Relaxed structures: Fm-3m Mg2Sn(110) on I4/mmm K2MgH4(001)

3 cells of Mg2Sn(110) on 6 of K2MgH4(001), with [1-1-2] along [010]; the film is strained by +2.5% and −3.4% in the plane and +0.6% along its normal. The learned potential PET-MAD placed the film on the substrate, for up to three pairs of terminations. DFT then relaxed up to 6 Å on each side of the interface, with the rest of the substrate held and the rest of the film rigid, and the same atoms of each slab alone.

The interface (72 H, 36 K, 78 Mg and 30 Sn atoms), relaxed in r2SCAN+rVV10:
216
Lattice="7.9723 0 0 0 11.9585 0 0 0 56" pbc="T T F"
H 3.979 3.982 6.741
H 7.965 3.982 6.741
H 3.979 7.968 6.741
H 7.965 7.968 6.741
H 3.979 11.954 6.741
H 7.965 11.954 6.741
K 1.991 1.988 6.777
K 5.977 1.988 6.777
K 1.991 5.974 6.777
K 5.977 5.974 6.777
K 1.991 9.96 6.777
K 5.977 9.96 6.777
H 1.991 0.004 8.731
Mg 3.985 0 8.715
H 5.977 0.004 8.731
Mg 7.971 0 8.715
H 0.003 1.993 8.735
H 3.989 1.993 8.735
H 1.991 3.99 8.731
Mg 3.985 3.986 8.715
H 5.977 3.99 8.731
Mg 7.971 3.986 8.715
H 0.003 5.979 8.735
H 3.989 5.979 8.735
H 1.991 7.976 8.731
Mg 3.985 7.973 8.715
H 5.977 7.976 8.731
Mg 7.971 7.973 8.715
H 0.003 9.966 8.735
H 3.989 9.966 8.735
H 3.983 -0.001 10.719
H 7.969 -0.001 10.719
K 1.987 1.989 10.651
K 5.973 1.989 10.651
H 3.983 3.985 10.719
H 7.969 3.985 10.719
K 1.987 5.975 10.651
K 5.973 5.975 10.651
H 3.983 7.971 10.719
H 7.969 7.971 10.719
K 1.987 9.961 10.651
K 5.973 9.961 10.651
H 1.993 1.993 13.421
H 5.979 1.993 13.421
H 1.993 5.979 13.421
H 5.979 5.979 13.421
H 1.993 9.965 13.421
H 5.979 9.965 13.421
K 0 0 13.471
K 3.986 0 13.471
K 0 3.986 13.471
K 3.986 3.986 13.471
K 0 7.972 13.471
K 3.986 7.972 13.471
H 1.993 0 15.42
H 5.979 0 15.42
H 0 1.993 15.42
Mg 1.993 1.993 15.42
H 3.986 1.993 15.42
Mg 5.979 1.993 15.42
H 1.993 3.986 15.42
H 5.979 3.986 15.42
H 0 5.979 15.42
Mg 1.993 5.979 15.42
H 3.986 5.979 15.42
Mg 5.979 5.979 15.42
H 1.993 7.972 15.42
H 5.979 7.972 15.42
H 0 9.965 15.42
Mg 1.993 9.965 15.42
H 3.986 9.965 15.42
Mg 5.979 9.965 15.42
K 0 0 17.369
K 3.986 0 17.369
H 1.993 1.993 17.419
H 5.979 1.993 17.419
K 0 3.986 17.369
K 3.986 3.986 17.369
H 1.993 5.979 17.419
H 5.979 5.979 17.419
K 0 7.972 17.369
K 3.986 7.972 17.369
H 1.993 9.965 17.419
H 5.979 9.965 17.419
H 7.951 3.971 19.988
H 0.004 0.058 20.132
H 3.978 3.992 20.143
H 7.956 7.907 20.129
H 3.975 7.969 20.109
H 3.965 11.941 20.108
K 2.02 1.942 20.169
K 5.929 1.953 20.16
K 2.021 6.014 20.167
K 5.925 6.016 20.171
K 1.978 9.965 20.185
K 5.972 9.951 20.18
Mg 7.964 3.98 21.846
H 5.974 0.016 22.043
H 1.973 0.009 22.128
H 3.977 1.991 22.073
Mg 3.953 3.985 22.13
H 3.97 5.977 22.103
H 5.953 7.947 22.105
H 1.984 7.95 22.075
Mg 3.952 7.979 22.118
Mg 7.971 7.963 22.12
H 3.973 9.95 22.098
H 7.958 9.961 22.07
Mg 3.998 11.932 22.106
Mg 7.937 11.947 22.132
H 7.96 2.078 22.23
H 1.902 3.976 22.157
H 6.042 3.982 22.199
H 7.961 5.876 22.201
H 4.055 0.003 24.027
H 3.926 3.969 24.007
H 0.007 7.934 23.998
K 2.086 1.855 24.144
K 5.884 6.064 24.14
H 3.933 7.963 24.116
K 5.96 9.895 24.148
K 1.933 10.004 24.136
H 7.867 11.952 24.069
K 5.884 1.959 24.161
K 2.037 6.038 24.283
H 0.766 4.014 26.326
Sn 4.742 4.036 27.408
Sn 7.447 7.989 27.379
Sn 2.049 0.069 27.472
Mg 7.494 4.95 27.52
Mg 1.993 3.106 27.554
Mg 7.465 10.904 27.716
Mg 4.904 6.859 27.805
Mg 2.009 9.142 27.816
Mg 4.546 1.227 27.85
Mg 0.819 1.075 29.949
Mg 6.038 3.103 29.932
Mg 3.453 4.967 29.935
Mg 0.672 6.982 29.929
Mg 6.148 9.003 29.936
Sn 6.075 0.051 29.953
Sn 0.758 4.036 30.014
Sn 3.421 7.996 29.97
Mg 3.36 11.016 29.97
Sn 2.086 0.044 32.389
Mg 4.763 1.059 32.388
Mg 2.07 3.017 32.389
Sn 4.744 4.03 32.389
Mg 7.421 5.045 32.388
Mg 4.727 7.004 32.389
Sn 7.401 8.017 32.389
Mg 2.106 9.031 32.388
Mg 7.385 10.99 32.389
Sn 6.072 0.044 34.784
Mg 0.777 1.059 34.784
Mg 6.056 3.017 34.784
Sn 0.758 4.03 34.784
Mg 3.434 5.045 34.784
Mg 0.741 7.004 34.784
Sn 3.415 8.017 34.784
Mg 6.092 9.031 34.784
Mg 3.399 10.99 34.784
Sn 2.086 0.044 37.18
Mg 4.763 1.059 37.179
Mg 2.07 3.017 37.179
Sn 4.744 4.03 37.18
Mg 7.421 5.045 37.179
Mg 4.727 7.004 37.179
Sn 7.401 8.017 37.18
Mg 2.106 9.031 37.179
Mg 7.385 10.99 37.179
Sn 6.072 0.044 39.575
Mg 0.777 1.059 39.575
Mg 6.056 3.017 39.575
Sn 0.758 4.03 39.575
Mg 3.434 5.045 39.575
Mg 0.741 7.004 39.575
Sn 3.415 8.017 39.575
Mg 6.092 9.031 39.575
Mg 3.399 10.99 39.575
Sn 2.086 0.044 41.97
Mg 4.763 1.059 41.97
Mg 2.07 3.017 41.97
Sn 4.744 4.03 41.97
Mg 7.421 5.045 41.97
Mg 4.727 7.004 41.97
Sn 7.401 8.017 41.97
Mg 2.106 9.031 41.97
Mg 7.385 10.99 41.97
Sn 6.072 0.044 44.366
Mg 0.777 1.059 44.366
Mg 6.056 3.017 44.366
Sn 0.758 4.03 44.366
Mg 3.434 5.045 44.366
Mg 0.741 7.004 44.366
Sn 3.415 8.017 44.366
Mg 6.092 9.031 44.366
Mg 3.399 10.99 44.366
Sn 2.085 0.042 46.766
Mg 4.798 1.027 46.804
Mg 2.035 3.046 46.802
Sn 4.743 4.028 46.766
Mg 7.456 5.013 46.804
Mg 4.692 7.032 46.802
Sn 7.4 8.015 46.766
Mg 2.141 8.999 46.804
Mg 7.35 11.019 46.802
Mg 0.681 1.157 48.993
Mg 6.146 2.921 49.002
Mg 3.339 5.143 48.993
Mg 0.831 6.907 49.002
Mg 5.996 9.129 48.993
Mg 3.488 10.893 49.002
Sn 6.07 0.043 49.285
Sn 0.755 4.029 49.285
Sn 3.413 8.016 49.285

The strained slab of Fm-3m Mg2Sn(110) alone (60 Mg and 30 Sn atoms), relaxed in r2SCAN+rVV10:
90
Lattice="7.9723 0 0 0 11.9585 0 0 0 35.84" pbc="T T F"
Sn 2.05 0.016 7.004
Sn 4.707 4.002 7.004
Sn 7.365 7.988 7.004
Mg 4.628 1.132 7.276
Mg 2.128 2.886 7.274
Mg 7.286 5.118 7.276
Mg 4.785 6.872 7.274
Mg 1.971 9.105 7.276
Mg 7.443 10.858 7.274
Sn 6.037 0.016 9.504
Mg 0.779 1.002 9.499
Mg 5.979 3.016 9.5
Sn 0.722 4.002 9.504
Mg 3.437 4.988 9.499
Mg 0.664 7.002 9.5
Sn 3.379 7.988 9.504
Mg 6.094 8.974 9.499
Mg 3.322 10.988 9.5
Sn 2.051 0.016 11.931
Mg 4.727 1.031 11.931
Mg 2.034 2.989 11.931
Sn 4.708 4.002 11.931
Mg 7.385 5.017 11.931
Mg 4.692 6.975 11.931
Sn 7.366 7.988 11.931
Mg 2.07 9.003 11.931
Mg 7.349 10.962 11.931
Sn 6.037 0.016 14.327
Mg 0.741 1.031 14.327
Mg 6.02 2.989 14.327
Sn 0.722 4.002 14.327
Mg 3.399 5.017 14.327
Mg 0.706 6.975 14.327
Sn 3.38 7.988 14.327
Mg 6.056 9.003 14.327
Mg 3.363 10.962 14.327
Sn 2.051 0.016 16.722
Mg 4.727 1.031 16.722
Mg 2.034 2.989 16.722
Sn 4.708 4.002 16.722
Mg 7.385 5.017 16.722
Mg 4.692 6.975 16.722
Sn 7.366 7.988 16.722
Mg 2.07 9.003 16.722
Mg 7.349 10.962 16.722
Sn 6.037 0.016 19.118
Mg 0.741 1.031 19.117
Mg 6.02 2.989 19.118
Sn 0.722 4.002 19.118
Mg 3.399 5.017 19.117
Mg 0.706 6.975 19.118
Sn 3.38 7.988 19.118
Mg 6.056 9.003 19.117
Mg 3.363 10.962 19.118
Sn 2.051 0.016 21.513
Mg 4.727 1.031 21.513
Mg 2.034 2.989 21.513
Sn 4.708 4.002 21.513
Mg 7.385 5.017 21.513
Mg 4.692 6.975 21.513
Sn 7.366 7.988 21.513
Mg 2.07 9.003 21.513
Mg 7.349 10.962 21.513
Sn 6.037 0.016 23.909
Mg 0.741 1.031 23.908
Mg 6.02 2.989 23.909
Sn 0.722 4.002 23.909
Mg 3.399 5.017 23.908
Mg 0.706 6.975 23.909
Sn 3.38 7.988 23.909
Mg 6.056 9.003 23.908
Mg 3.363 10.962 23.909
Sn 2.049 0.014 26.308
Mg 4.763 0.998 26.347
Mg 1.999 3.018 26.345
Sn 4.707 4 26.308
Mg 7.42 4.985 26.347
Mg 4.657 7.004 26.345
Sn 7.364 7.987 26.308
Mg 2.105 8.971 26.347
Mg 7.314 10.991 26.345
Mg 0.646 1.128 28.536
Mg 6.11 2.893 28.545
Mg 3.303 5.115 28.536
Mg 0.795 6.879 28.545
Mg 5.961 9.101 28.536
Mg 3.453 10.865 28.545
Sn 6.035 0.015 28.828
Sn 0.72 4.001 28.828
Sn 3.377 7.988 28.828
